Relaxed point defects in SrCa2Pd (Cmcm)

Each is one defect in a periodic cell, named by the atoms that it adds and removes. Nearby atoms may have rearranged, and its site needn't be the most stable one. Unless it was free, the lattice is the bulk crystal's, which may come from another functional.

One interstitial H atom (Ca8HPd4Sr4), relaxed in r2SCAN with the lattice free:
17
Lattice="8.4126 -0.0074 0 -10.5099 -6.6088 0 12.6189 -0.0111 -9.7425" pbc="T T T"
Ca 6.356 -4.564 -9.07
Ca 10.519 -4.65 -8.982
H 2.11 -6.137 -7.304
Pd 4.277 -3.311 -7.304
Pd 8.395 -3.183 -7.304
Sr 10.622 -0.927 -7.304
Sr 14.66 -0.88 -7.304
Ca 2.106 -4.642 -5.625
Ca 6.356 -4.564 -5.537
Ca 4.212 -2.063 -4.176
Ca 8.452 -2.006 -4.238
Pd 6.334 -3.286 -2.471
Sr -4.18 -5.624 -2.437
Sr 0.027 -5.628 -2.428
Pd 2.128 -3.282 -2.394
Ca 0.006 -2.059 -0.688
Ca 4.246 -2.002 -0.626
